Relaxed point defects in CaSn2Sb2 (R-3m)

Each is one defect in a periodic cell, named by the atoms that it adds and removes. Nearby atoms may have rearranged, and its site needn't be the most stable one. Unless it was free, the lattice is the bulk crystal's, which may come from another functional.

One interstitial H atom (Ca3HSb6Sn6), relaxed in r2SCAN with the lattice free:
16
Lattice="0 7.5134 -0.0045 -6.5283 -18.7836 0.0116 0.0004 -2.5094 9.594" pbc="T T T"
Ca -4.658 -7.37 0.037
Ca -1.908 -3.613 0.034
Ca -0.019 7.169 0.037
H -0.019 4.988 0.468
Sb -4.281 -12.491 2.17
Sb -2.284 -1.22 2.163
Sb -0.018 2.395 2.192
Sn -0.018 5.016 3.587
Sn -4.361 -10.035 3.725
Sn -2.204 -6.278 3.722
Sn -0.018 -0.142 5.938
Sn -4.284 -7.498 5.953
Sn -2.281 -3.741 5.951
Sb -0.018 2.477 7.182
Sb -4.378 -12.55 7.584
Sb -2.187 -1.28 7.577
